Relaxed structures from a DFT study of F on C's site at the C core of the basal 30° Shockley partial in SiC (P63mc)

They can include metastable forms and reference structures, such as a clean host or a free molecule. Learned potentials proposed many of the starting structures, and made any amorphous part.

The defect in the dipole's cell (C447FSi448, charge +1), relaxed in r2SCAN:
896
Lattice="19.1785 -20.1684 -0.681 18.2296 20.1684 0.7312 0 0 12.3107" pbc="T T T"
Si 12.021 0.34 0.032
Si 20.821 -2.2 0.129
C 15.39 -0.332 0.069
C 17.268 -17.957 0.194
Si 20.832 -17.333 0.198
C 20.898 -5.354 0.24
Si 19.109 -4.73 0.225
C 19.054 -2.834 0.153
C 24.433 -2.8 0.183
Si 15.496 -2.223 0.183
Si 26.209 -2.137 0.196
C 15.551 -15.434 0.286
C 20.887 -15.443 0.251
Si 19.111 -14.809 0.261
C 19.141 -12.914 0.291
C 24.501 -12.928 0.315
Si 15.584 -12.288 0.324
Si 20.925 -12.29 0.292
C 15.592 -10.402 0.323
C 20.932 -10.398 0.302
Si 17.37 -9.773 0.301
Si 22.714 -9.763 0.323
C 17.362 -7.878 0.282
C 22.707 -7.862 0.317
Si 15.584 -7.262 0.297
Si 20.92 -7.245 0.282
C 15.561 -5.374 0.268
Si 13.786 -4.757 0.307
Si 24.474 -4.697 0.277
C 13.737 -2.861 0.263
C 13.805 -12.902 0.364
C 10.257 -10.386 0.427
C 26.288 -10.406 0.385
Si 12.037 -9.773 0.375
C 12.033 -7.884 0.355
Si 10.255 -7.283 0.415
Si 26.285 -7.212 0.392
C 10.25 -5.385 0.426
C 26.281 -5.301 0.358
Si 10.236 -2.596 0.437
Si 28.07 -9.769 0.451
C 28.067 -7.858 0.477
Si 8.456 -4.81 0.507
Si 29.894 -4.699 0.544
F 10.138 -0.493 0.539
C 31.672 -5.352 0.597
C 8.468 -2.902 0.565
C 29.939 -2.802 0.604
C 3.223 -2.843 0.67
Si 4.999 -2.22 0.655
Si 31.752 -2.192 0.691
Si 8.488 0.302 0.74
C 5.091 -0.325 0.75
C 31.878 -0.297 0.838
Si 3.327 0.312 0.777
Si 35.418 0.321 0.84
Si 30.141 0.344 0.911
C 3.427 2.201 0.877
Si 7.024 2.8 0.946
C 8.849 2.1 1.004
C 30.201 2.243 1.026
Si 33.737 2.845 0.962
C 7.09 4.684 1
Si 5.297 5.34 0.967
Si 7.111 7.86 1.042
Si 28.479 2.972 1.142
Si 10.693 5.293 1.123
Si 32.016 5.375 1.07
C 10.688 7.205 1.125
C 28.49 4.829 1.163
Si 26.71 5.421 1.24
C 26.708 7.3 1.232
Si 12.472 7.852 1.205
Si 28.488 7.905 1.172
C 12.464 9.751 1.216
Si 24.926 10.4 1.228
C 24.929 12.284 1.224
Si 12.471 12.922 1.249
C 24.999 2.253 1.314
C 12.493 4.676 1.253
C 23.183 4.754 1.321
Si 16.08 5.35 1.324
Si 21.406 5.373 1.341
C 16.053 7.244 1.282
C 21.384 7.266 1.309
Si 17.829 7.876 1.303
Si 23.154 7.897 1.284
C 17.818 9.765 1.293
C 23.15 9.778 1.267
Si 14.248 10.389 1.262
Si 19.596 10.399 1.293
C 14.252 12.289 1.283
C 19.603 12.293 1.302
Si 17.826 12.915 1.31
Si 23.156 12.909 1.271
C 17.851 14.804 1.342
C 23.174 14.795 1.303
Si 16.079 15.438 1.341
Si 21.407 15.432 1.34
Si 25.075 0.353 1.435
C 14.336 2.184 1.417
C 19.707 2.215 1.424
Si 12.524 2.792 1.37
Si 17.921 2.838 1.422
Si 23.225 2.865 1.37
C 17.866 4.725 1.355
C 16.131 17.333 1.402
Si 17.919 17.964 1.42
C 23.344 -0.297 1.523
Si 19.81 0.321 1.529
C 18 19.859 1.499
C 18.059 -0.323 1.565
Si 14.476 0.296 1.59
C 19.929 -17.959 1.723
Si 18.163 -17.329 1.741
C 16.394 -2.847 1.723
C 21.732 -2.823 1.691
Si 18.155 -2.211 1.679
Si 23.503 -2.182 1.687
C 12.65 -0.364 1.663
C 18.214 -15.439 1.794
Si 16.445 -14.805 1.824
Si 21.787 -14.813 1.8
C 21.818 -12.916 1.829
Si 18.251 -12.29 1.834
C 18.26 -10.402 1.839
Si 20.039 -9.768 1.838
C 14.698 -7.884 1.845
C 20.031 -7.872 1.823
Si 18.25 -7.254 1.814
C 18.227 -5.365 1.776
C 23.583 -5.335 1.818
Si 16.446 -4.742 1.788
Si 21.785 -4.718 1.773
C 27.207 -2.722 1.815
Si 12.847 -2.252 1.8
C 16.47 -12.912 1.854
Si 12.924 -12.275 1.913
Si 23.605 -12.293 1.852
C 12.928 -10.395 1.905
C 23.61 -10.397 1.869
Si 14.705 -9.775 1.866
Si 25.394 -9.76 1.914
C 25.388 -7.849 1.92
Si 12.921 -7.278 1.885
Si 23.598 -7.231 1.86
C 12.906 -5.39 1.867
Si 27.191 -4.655 1.903
Si 9.364 -9.774 1.974
C 9.363 -7.892 1.961
Si 7.585 -7.283 2.027
Si 28.965 -7.224 2.034
Si 11.134 -4.806 1.977
C 11.092 -2.875 1.997
C 7.591 -5.401 2.056
C 28.975 -5.319 2.051
Si 5.826 -4.754 2.114
Si 29.051 -2.16 2.144
Si 32.58 -4.723 2.161
C 5.863 -2.86 2.177
C 32.631 -2.826 2.229
Si 7.632 -2.264 2.159
Si 2.345 -2.208 2.221
Si 34.429 -2.201 2.268
C 7.76 -0.369 2.268
C 2.423 -0.313 2.296
Si 0.664 0.319 2.318
Si 5.971 0.295 2.315
Si 27.635 0.551 2.347
C 34.518 -0.306 2.367
Si 32.76 0.329 2.403
Si 4.33 2.826 2.437
C 29.273 -0.293 2.455
C 6.114 2.178 2.456
C 32.843 2.22 2.497
C 4.391 4.715 2.491
Si 9.781 2.733 2.644
Si 31.091 2.861 2.566
C 9.789 4.641 2.629
C 31.124 4.751 2.615
Si 7.998 5.311 2.567
C 8.007 7.219 2.587
C 27.62 2.37 2.705
Si 29.369 5.419 2.694
C 29.376 7.298 2.703
Si 9.792 7.849 2.654
C 9.787 9.752 2.68
Si 11.569 10.392 2.745
Si 25.852 2.919 2.824
C 25.827 4.792 2.797
Si 13.397 5.329 2.799
Si 24.055 5.398 2.844
C 13.374 7.227 2.758
C 18.721 7.255 2.848
C 24.043 7.284 2.821
Si 15.155 7.866 2.809
Si 20.494 7.885 2.845
Si 25.818 7.904 2.777
C 15.143 9.757 2.806
C 20.486 9.771 2.83
C 25.815 9.781 2.759
Si 16.925 10.394 2.829
Si 22.261 10.403 2.811
C 11.569 12.299 2.772
C 16.931 12.29 2.844
C 22.267 12.292 2.813
Si 15.151 12.915 2.832
Si 20.493 12.915 2.841
C 11.604 2.131 2.896
C 22.358 2.23 2.928
Si 15.244 2.825 2.948
Si 20.58 2.848 2.949
C 15.191 4.711 2.863
C 20.528 4.736 2.891
Si 18.748 5.362 2.887
C 15.177 14.807 2.864
C 20.516 14.802 2.873
Si 18.746 15.436 2.89
C 18.794 17.33 2.949
C 26.054 -0.247 2.989
Si 22.449 0.335 3.043
C 17.039 2.205 2.97
C 15.405 -0.338 3.119
C 20.702 -0.312 3.086
Si 17.157 0.311 3.08
C 19.053 -2.835 3.232
Si 20.819 -2.199 3.208
C 17.267 -17.956 3.27
Si 20.828 -17.331 3.276
C 20.885 -15.441 3.329
Si 19.11 -14.808 3.339
C 15.569 -5.378 3.343
C 20.898 -5.354 3.318
Si 19.109 -4.73 3.304
C 13.749 -2.87 3.325
C 24.449 -2.787 3.259
Si 15.502 -2.228 3.252
Si 26.237 -2.118 3.28
Si 11.782 0.255 3.292
C 15.551 -15.434 3.363
C 13.806 -12.903 3.441
C 19.14 -12.913 3.369
C 24.499 -12.924 3.393
Si 15.585 -12.29 3.401
Si 20.924 -12.289 3.37
C 15.593 -10.405 3.399
C 20.932 -10.398 3.38
Si 17.371 -9.774 3.378
Si 22.714 -9.764 3.401
C 12.034 -7.895 3.433
C 17.365 -7.88 3.359
C 22.706 -7.863 3.394
Si 15.587 -7.266 3.375
Si 20.92 -7.245 3.361
C 26.283 -5.3 3.434
Si 13.793 -4.766 3.386
Si 24.48 -4.69 3.354
C 10.256 -10.388 3.505
C 26.288 -10.405 3.462
Si 12.038 -9.779 3.452
Si 28.07 -9.768 3.529
Si 10.252 -7.3 3.493
Si 26.285 -7.212 3.469
C 10.245 -5.428 3.504
C 28.067 -7.857 3.554
Si 8.473 -4.797 3.597
Si 29.893 -4.7 3.626
Si 10.221 -2.325 3.627
C 31.672 -5.352 3.676
C 8.47 -2.919 3.661
C 3.213 -2.845 3.745
C 29.935 -2.804 3.694
Si 4.985 -2.223 3.737
Si 31.747 -2.188 3.776
C 5.06 -0.328 3.818
Si 3.31 0.314 3.848
C 31.859 -0.293 3.934
Si 8.58 0.268 3.894
Si 35.419 0.321 3.917
Si 30.101 0.352 4.006
C 3.42 2.203 3.955
Si 7.027 2.807 4.037
Si 33.737 2.846 4.039
Si 5.295 5.346 4.047
C 8.806 2.139 4.098
C 30.204 2.241 4.11
C 7.079 4.695 4.08
Si 32.017 5.374 4.147
Si 7.11 7.861 4.121
C 10.211 -0.51 4.156
Si 28.474 2.928 4.229
C 28.486 4.804 4.245
Si 10.7 5.298 4.202
C 10.69 7.209 4.201
C 12.504 4.686 4.326
Si 26.712 5.415 4.318
C 26.709 7.296 4.31
Si 12.473 7.853 4.282
Si 28.486 7.906 4.25
C 12.465 9.752 4.293
C 23.149 9.778 4.344
Si 14.248 10.39 4.339
Si 24.925 10.398 4.307
C 24.928 12.282 4.304
Si 12.472 12.922 4.326
Si 23.155 12.907 4.35
C 24.998 2.262 4.389
Si 12.543 2.798 4.428
Si 23.225 2.866 4.445
C 17.866 4.725 4.432
C 23.182 4.755 4.398
Si 16.08 5.35 4.402
Si 21.405 5.374 4.418
C 16.052 7.245 4.359
C 21.384 7.266 4.386
Si 17.829 7.876 4.381
Si 23.153 7.897 4.362
C 17.818 9.765 4.37
Si 19.596 10.399 4.371
C 14.253 12.29 4.36
C 19.603 12.292 4.379
Si 17.826 12.915 4.388
C 17.851 14.804 4.42
C 23.171 14.792 4.381
Si 16.079 15.437 4.418
Si 21.404 15.43 4.418
Si 25.114 0.37 4.496
C 14.361 2.19 4.488
C 19.707 2.215 4.502
Si 17.921 2.837 4.5
C 16.131 17.333 4.479
Si 17.918 17.964 4.498
C 18.05 -0.321 4.643
C 23.363 -0.288 4.584
Si 19.804 0.32 4.607
C 17.999 19.859 4.576
C 12.85 -0.371 4.723
Si 14.543 0.297 4.651
C 19.927 -17.959 4.801
Si 18.162 -17.329 4.819
Si 21.786 -4.717 4.849
C 16.392 -2.846 4.801
C 21.735 -2.82 4.766
Si 18.152 -2.21 4.757
Si 23.507 -2.174 4.759
C 18.213 -15.439 4.873
Si 16.444 -14.805 4.903
Si 21.785 -14.81 4.878
C 16.47 -12.912 4.933
C 21.816 -12.913 4.907
Si 18.251 -12.29 4.913
Si 23.604 -12.293 4.931
C 18.26 -10.402 4.917
C 23.61 -10.397 4.948
Si 14.709 -9.78 4.944
Si 20.039 -9.768 4.916
C 14.708 -7.896 4.923
C 20.031 -7.872 4.901
Si 18.25 -7.255 4.892
Si 23.599 -7.23 4.936
C 12.932 -5.423 4.941
C 18.227 -5.365 4.855
C 23.583 -5.335 4.892
Si 16.445 -4.741 4.867
C 27.198 -2.732 4.896
Si 12.878 -2.266 4.875
Si 12.924 -12.276 4.991
C 12.929 -10.398 4.984
Si 25.394 -9.76 4.992
C 9.362 -7.897 5.043
C 25.389 -7.848 4.997
Si 12.934 -7.292 4.961
Si 11.158 -4.846 5.027
Si 27.189 -4.658 4.982
C 11.171 -3.015 5.025
Si 9.364 -9.776 5.055
Si 7.586 -7.281 5.107
Si 28.965 -7.226 5.112
C 7.589 -5.405 5.134
C 28.973 -5.323 5.13
Si 5.825 -4.757 5.192
Si 32.582 -4.724 5.238
Si 7.597 -2.248 5.224
Si 29.022 -2.148 5.223
C 5.84 -2.869 5.254
C 32.636 -2.829 5.305
Si 2.343 -2.208 5.3
Si 34.432 -2.201 5.345
C 7.61 -0.358 5.332
C 2.418 -0.313 5.376
C 34.527 -0.306 5.443
Si 0.661 0.319 5.397
Si 5.919 0.303 5.391
C 29.161 -0.263 5.516
Si 32.772 0.331 5.473
C 6.094 2.188 5.534
Si 4.325 2.833 5.517
C 32.847 2.221 5.574
Si 31.095 2.864 5.641
C 4.385 4.721 5.569
Si 8.002 5.311 5.641
Si 9.8 2.737 5.701
C 9.797 4.65 5.706
C 31.126 4.753 5.692
C 8.008 7.221 5.664
Si 9.792 7.85 5.732
C 27.591 2.374 5.778
Si 29.371 5.421 5.764
C 13.375 7.231 5.836
C 29.377 7.298 5.778
C 9.787 9.754 5.757
C 25.814 9.779 5.837
Si 11.569 10.392 5.823
C 10.25 -0.52 5.916
C 11.643 2.152 5.95
Si 25.837 2.929 5.899
C 15.193 4.714 5.942
C 25.821 4.799 5.877
Si 13.398 5.332 5.876
Si 24.051 5.401 5.922
C 18.721 7.255 5.926
C 24.041 7.285 5.898
Si 15.155 7.867 5.887
Si 20.494 7.884 5.923
Si 25.817 7.903 5.854
C 15.144 9.758 5.884
C 20.486 9.771 5.908
Si 16.925 10.394 5.907
Si 22.261 10.402 5.889
C 11.569 12.298 5.85
C 16.932 12.29 5.922
C 22.267 12.291 5.892
Si 15.152 12.914 5.909
Si 20.493 12.914 5.92
C 15.178 14.806 5.941
C 25.948 -0.284 6.045
C 17.043 2.207 6.05
C 22.361 2.23 6.005
Si 15.246 2.827 6.023
Si 20.581 2.847 6.027
C 20.529 4.736 5.969
Si 18.748 5.361 5.965
C 20.515 14.801 5.952
Si 18.746 15.436 5.969
C 18.792 17.33 6.027
Si 22.459 0.336 6.111
Si 27.59 0.554 6.141
C 15.42 -0.332 6.216
C 20.708 -0.311 6.162
Si 11.883 0.261 6.187
Si 17.161 0.312 6.172
C 17.267 -17.957 6.35
C 19.053 -2.834 6.309
C 24.432 -2.8 6.338
Si 15.504 -2.221 6.335
Si 20.82 -2.199 6.285
Si 20.827 -17.33 6.354
C 15.551 -15.434 6.442
C 20.883 -15.44 6.407
Si 19.11 -14.808 6.417
C 19.139 -12.913 6.447
Si 20.924 -12.289 6.448
C 17.365 -7.881 6.438
Si 20.92 -7.245 6.438
C 15.57 -5.379 6.422
C 20.898 -5.354 6.395
Si 19.109 -4.73 6.382
Si 24.474 -4.696 6.432
C 13.759 -2.87 6.414
Si 26.209 -2.137 6.351
C 13.805 -12.903 6.52
C 24.501 -12.927 6.471
Si 15.585 -12.29 6.48
C 15.594 -10.405 6.48
C 20.932 -10.398 6.458
C 26.288 -10.404 6.54
Si 12.038 -9.778 6.531
Si 17.371 -9.774 6.457
Si 22.714 -9.762 6.479
C 12.035 -7.895 6.511
C 22.707 -7.861 6.472
Si 15.588 -7.265 6.452
Si 26.285 -7.212 6.547
C 26.281 -5.3 6.514
Si 13.793 -4.763 6.46
Si 10.261 -2.325 6.508
C 10.257 -10.39 6.584
Si 28.071 -9.769 6.607
C 28.067 -7.857 6.633
Si 10.253 -7.293 6.572
C 10.249 -5.426 6.575
Si 8.482 -4.783 6.66
Si 29.894 -4.699 6.699
C 8.49 -2.903 6.706
C 31.672 -5.351 6.753
C 3.211 -2.846 6.826
C 29.939 -2.802 6.759
Si 4.983 -2.219 6.814
Si 31.752 -2.192 6.846
Si 8.67 0.234 6.803
C 5.039 -0.326 6.906
Si 3.304 0.315 6.935
C 31.879 -0.297 6.994
Si 35.417 0.321 6.997
C 3.416 2.205 7.034
Si 30.141 0.344 7.066
Si 7.047 2.786 7.101
Si 33.737 2.845 7.118
Si 5.301 5.339 7.123
C 8.847 2.11 7.155
C 30.201 2.243 7.181
C 7.089 4.683 7.154
Si 32.016 5.374 7.226
Si 7.111 7.861 7.197
Si 28.48 2.972 7.297
C 28.49 4.829 7.319
Si 10.701 5.3 7.278
C 10.691 7.212 7.279
Si 28.487 7.904 7.329
C 12.504 4.692 7.405
Si 26.71 5.421 7.396
C 16.052 7.246 7.438
C 26.708 7.299 7.388
Si 12.473 7.854 7.36
Si 23.153 7.897 7.44
C 12.465 9.752 7.371
C 17.818 9.765 7.448
C 23.149 9.777 7.423
Si 14.249 10.39 7.417
Si 19.596 10.399 7.449
Si 24.925 10.399 7.385
C 14.253 12.29 7.438
C 24.928 12.282 7.383
Si 12.472 12.922 7.404
Si 23.156 12.907 7.429
C 24.998 2.253 7.47
Si 12.541 2.801 7.493
Si 23.224 2.865 7.526
C 17.866 4.726 7.511
C 23.182 4.754 7.477
Si 16.079 5.351 7.48
Si 21.405 5.373 7.496
C 21.384 7.265 7.464
Si 17.828 7.876 7.459
C 19.603 12.292 7.458
Si 17.826 12.915 7.466
C 17.851 14.804 7.498
C 23.171 14.79 7.461
Si 16.079 15.438 7.497
Si 21.405 15.43 7.497
Si 25.074 0.353 7.591
C 14.355 2.193 7.565
C 19.708 2.216 7.581
Si 17.922 2.838 7.578
C 16.13 17.333 7.559
Si 17.918 17.964 7.578
C 18.059 -0.321 7.725
C 23.343 -0.297 7.679
Si 14.487 0.299 7.72
Si 19.809 0.321 7.687
C 18 19.859 7.658
C 21.731 -2.823 7.847
Si 18.153 -2.21 7.837
Si 23.503 -2.181 7.842
C 12.741 -0.351 7.785
C 19.929 -17.959 7.88
Si 18.163 -17.329 7.897
C 18.227 -5.365 7.933
Si 16.445 -4.74 7.943
Si 21.784 -4.718 7.928
C 16.394 -2.846 7.882
Si 12.844 -2.236 7.936
C 18.214 -15.439 7.95
Si 16.445 -14.805 7.981
Si 21.788 -14.812 7.954
C 16.47 -12.912 8.011
C 21.817 -12.915 7.985
Si 18.251 -12.29 7.991
Si 23.605 -12.294 8.007
C 18.26 -10.401 7.995
C 23.61 -10.397 8.025
Si 14.705 -9.775 8.021
Si 20.039 -9.768 7.994
C 14.7 -7.885 8
C 20.031 -7.872 7.979
Si 12.922 -7.274 8.035
Si 18.25 -7.254 7.97
Si 23.598 -7.231 8.016
C 12.91 -5.394 8.016
C 23.582 -5.335 7.973
C 27.207 -2.722 7.971
Si 12.924 -12.275 8.07
C 12.928 -10.396 8.063
Si 9.364 -9.773 8.133
Si 25.394 -9.76 8.069
C 9.363 -7.893 8.122
C 25.388 -7.849 8.075
Si 11.136 -4.776 8.081
Si 27.191 -4.655 8.059
C 11.111 -2.895 8.073
Si 7.589 -7.274 8.181
Si 28.965 -7.225 8.19
C 7.597 -5.397 8.206
C 28.975 -5.319 8.207
Si 5.834 -4.75 8.264
Si 32.58 -4.723 8.316
C 5.864 -2.86 8.323
Si 7.64 -2.24 8.277
Si 29.051 -2.16 8.299
C 32.631 -2.826 8.385
Si 2.345 -2.208 8.379
Si 34.429 -2.201 8.425
C 7.721 -0.356 8.355
Si 5.983 0.294 8.431
C 2.421 -0.313 8.463
C 34.519 -0.306 8.524
Si 0.665 0.319 8.48
Si 27.635 0.55 8.502
C 29.273 -0.293 8.61
Si 32.76 0.329 8.559
C 6.111 2.181 8.604
Si 4.336 2.826 8.588
C 4.39 4.716 8.645
C 32.844 2.22 8.653
Si 31.091 2.861 8.722
Si 8.002 5.309 8.715
C 8.008 7.22 8.741
Si 9.795 2.726 8.765
C 9.794 4.646 8.78
C 31.124 4.751 8.771
Si 9.792 7.849 8.809
C 9.787 9.753 8.836
C 27.62 2.37 8.86
Si 29.37 5.419 8.85
C 13.374 7.229 8.917
C 29.376 7.297 8.86
Si 25.818 7.904 8.933
C 25.816 9.78 8.916
Si 11.569 10.392 8.901
C 11.569 12.299 8.928
C 11.634 2.165 9.024
Si 25.852 2.918 8.98
C 15.191 4.713 9.021
C 20.527 4.736 9.047
C 25.827 4.792 8.953
Si 13.396 5.33 8.952
Si 18.747 5.362 9.043
Si 24.055 5.398 8.999
C 18.721 7.255 9.005
C 24.043 7.283 8.976
Si 15.154 7.866 8.965
Si 20.494 7.885 9.001
C 15.143 9.758 8.962
C 20.486 9.771 8.986
Si 16.925 10.394 8.985
Si 22.261 10.403 8.967
C 16.931 12.29 8.999
C 22.267 12.292 8.97
Si 15.151 12.915 8.987
Si 20.493 12.915 8.998
C 15.177 14.807 9.02
C 20.516 14.802 9.031
Si 18.747 15.436 9.047
C 26.054 -0.247 9.144
C 17.039 2.205 9.127
C 22.357 2.23 9.084
Si 15.245 2.825 9.096
Si 20.579 2.848 9.105
C 18.794 17.33 9.107
C 20.701 -0.311 9.244
Si 17.152 0.312 9.241
Si 22.448 0.335 9.199
C 15.399 -0.334 9.279
Si 11.793 0.277 9.284
C 17.268 -17.957 9.427
Si 20.833 -17.333 9.43
C 19.051 -2.834 9.39
C 24.449 -2.787 9.415
Si 15.492 -2.223 9.408
Si 20.818 -2.199 9.365
Si 26.237 -2.118 9.435
C 15.552 -15.434 9.519
C 20.887 -15.443 9.484
Si 19.112 -14.809 9.494
C 19.141 -12.914 9.524
C 24.5 -12.926 9.548
Si 20.925 -12.29 9.525
C 20.932 -10.399 9.536
Si 17.37 -9.772 9.534
C 17.362 -7.878 9.515
Si 15.584 -7.261 9.528
Si 20.92 -7.245 9.516
C 15.563 -5.373 9.498
C 20.897 -5.354 9.475
Si 13.786 -4.754 9.53
Si 19.108 -4.729 9.46
Si 24.48 -4.69 9.509
C 13.735 -2.86 9.484
C 13.806 -12.902 9.598
Si 15.585 -12.288 9.557
C 15.592 -10.402 9.556
C 26.288 -10.406 9.618
Si 12.037 -9.773 9.607
Si 22.714 -9.764 9.557
C 12.034 -7.887 9.588
C 22.706 -7.863 9.55
Si 10.256 -7.278 9.643
Si 26.286 -7.212 9.624
C 10.254 -5.397 9.646
C 26.283 -5.3 9.589
Si 10.23 -2.247 9.629
C 10.242 -0.47 9.61
C 10.257 -10.385 9.662
Si 28.071 -9.769 9.684
C 28.067 -7.857 9.71
Si 8.48 -4.774 9.734
C 31.671 -5.352 9.831
Si 29.893 -4.701 9.782
C 8.485 -2.899 9.793
C 29.935 -2.804 9.849
C 3.223 -2.843 9.902
Si 5.002 -2.221 9.882
Si 31.747 -2.188 9.931
Si 8.673 0.258 9.917
C 5.096 -0.327 9.973
Si 3.332 0.312 10.007
C 31.859 -0.293 10.09
Si 35.42 0.321 10.074
C 3.428 2.201 10.109
Si 30.101 0.352 10.161
C 8.824 2.136 10.233
Si 7.041 2.799 10.171
Si 33.737 2.846 10.195
C 7.083 4.69 10.231
Si 5.298 5.342 10.198
C 30.204 2.241 10.265
Si 32.017 5.375 10.303
Si 7.11 7.86 10.274
Si 28.474 2.928 10.384
C 28.486 4.804 10.4
Si 10.697 5.294 10.351
C 10.689 7.206 10.358
Si 12.472 7.851 10.439
Si 28.487 7.908 10.406
C 12.464 9.751 10.449
C 24.998 2.262 10.544
C 12.5 4.683 10.489
Si 26.712 5.416 10.474
C 16.052 7.244 10.516
C 21.384 7.266 10.542
C 26.709 7.297 10.465
Si 17.828 7.876 10.537
Si 23.154 7.897 10.517
C 17.817 9.765 10.526
C 23.15 9.778 10.5
Si 14.248 10.389 10.495
Si 19.596 10.399 10.527
Si 24.926 10.401 10.461
C 14.252 12.289 10.516
C 19.602 12.292 10.536
C 24.929 12.285 10.458
Si 12.471 12.922 10.482
Si 17.826 12.914 10.544
Si 23.157 12.91 10.504
C 23.175 14.795 10.535
C 14.354 2.189 10.645
Si 12.54 2.795 10.55
Si 23.225 2.867 10.6
C 17.864 4.725 10.59
C 23.182 4.755 10.553
Si 16.078 5.349 10.558
Si 21.406 5.374 10.573
C 17.852 14.804 10.576
Si 16.079 15.438 10.574
Si 21.408 15.432 10.572
C 16.132 17.333 10.636
C 23.364 -0.289 10.74
Si 25.114 0.37 10.652
C 19.704 2.215 10.66
Si 17.918 2.836 10.657
Si 17.92 17.964 10.655
C 18.001 19.859 10.736
C 18.043 -0.321 10.804
Si 14.528 0.301 10.802
Si 19.801 0.32 10.765
C 21.735 -2.82 10.922
Si 18.148 -2.21 10.914
Si 23.508 -2.174 10.915
C 12.789 -0.362 10.867
C 19.932 -17.96 10.956
Si 18.165 -17.33 10.974
C 18.215 -15.44 11.028
Si 21.788 -14.813 11.033
Si 18.248 -7.253 11.048
C 18.223 -5.364 11.011
C 23.584 -5.335 11.048
Si 16.44 -4.739 11.021
Si 21.786 -4.717 11.005
C 16.384 -2.843 10.959
Si 12.867 -2.246 11.028
Si 16.445 -14.806 11.058
C 16.47 -12.912 11.088
C 21.818 -12.916 11.063
Si 12.924 -12.274 11.146
Si 18.251 -12.29 11.068
Si 23.605 -12.294 11.085
C 12.928 -10.393 11.139
C 18.259 -10.401 11.072
C 23.61 -10.398 11.103
Si 14.705 -9.774 11.099
Si 20.039 -9.768 11.071
Si 25.394 -9.76 11.147
C 14.7 -7.884 11.078
C 20.03 -7.872 11.057
Si 12.924 -7.275 11.113
Si 23.599 -7.231 11.092
C 12.914 -5.391 11.096
Si 27.189 -4.658 11.137
C 27.198 -2.732 11.052
Si 9.366 -9.768 11.209
C 9.366 -7.882 11.197
C 25.389 -7.849 11.153
Si 11.144 -4.8 11.161
C 11.117 -2.898 11.179
Si 7.587 -7.278 11.256
Si 28.965 -7.226 11.267
C 7.593 -5.398 11.28
C 28.973 -5.323 11.285
Si 5.829 -4.751 11.342
Si 7.633 -2.246 11.346
Si 32.582 -4.724 11.393
C 5.866 -2.857 11.407
Si 29.022 -2.148 11.378
C 32.636 -2.829 11.46
Si 2.352 -2.208 11.454
Si 34.431 -2.201 11.501
C 7.744 -0.354 11.481
C 2.436 -0.313 11.534
Si 5.978 0.297 11.528
C 34.525 -0.306 11.599
Si 0.671 0.318 11.554
Si 32.772 0.331 11.628
C 29.161 -0.263 11.671
C 6.114 2.181 11.683
C 32.847 2.221 11.73
Si 4.333 2.827 11.667
C 4.391 4.715 11.723
Si 9.771 2.729 11.823
Si 31.095 2.864 11.796
C 31.126 4.753 11.847
Si 7.999 5.308 11.79
C 8.008 7.217 11.819
C 27.591 2.374 11.933
C 9.794 4.636 11.861
Si 29.371 5.422 11.919
C 29.377 7.299 11.933
Si 9.792 7.848 11.887
C 9.787 9.752 11.913
C 25.822 4.8 12.032
Si 13.394 5.326 12.032
C 13.373 7.225 11.995
Si 15.154 7.865 12.043
Si 25.818 7.906 12.009
C 15.143 9.757 12.04
C 25.817 9.783 11.992
Si 11.569 10.391 11.979
Si 22.262 10.403 12.044
C 11.569 12.298 12.006
C 22.268 12.293 12.047
C 11.612 2.127 12.109
Si 25.838 2.929 12.054
C 15.188 4.711 12.101
C 20.529 4.736 12.124
Si 18.748 5.361 12.12
Si 24.052 5.402 12.077
C 18.722 7.255 12.082
C 24.042 7.287 12.054
Si 20.495 7.885 12.078
C 20.486 9.771 12.063
Si 16.925 10.393 12.062
C 16.931 12.29 12.077
Si 15.152 12.914 12.065
Si 20.494 12.915 12.075
C 15.178 14.806 12.097
C 20.517 14.803 12.107
Si 18.748 15.436 12.124
C 25.948 -0.285 12.2
C 17.034 2.205 12.209
C 22.361 2.23 12.161
Si 15.239 2.825 12.179
Si 20.581 2.848 12.182
C 18.798 17.331 12.183
C 20.709 -0.312 12.316
Si 17.15 0.312 12.331
Si 22.46 0.336 12.266
Si 27.59 0.554 12.296
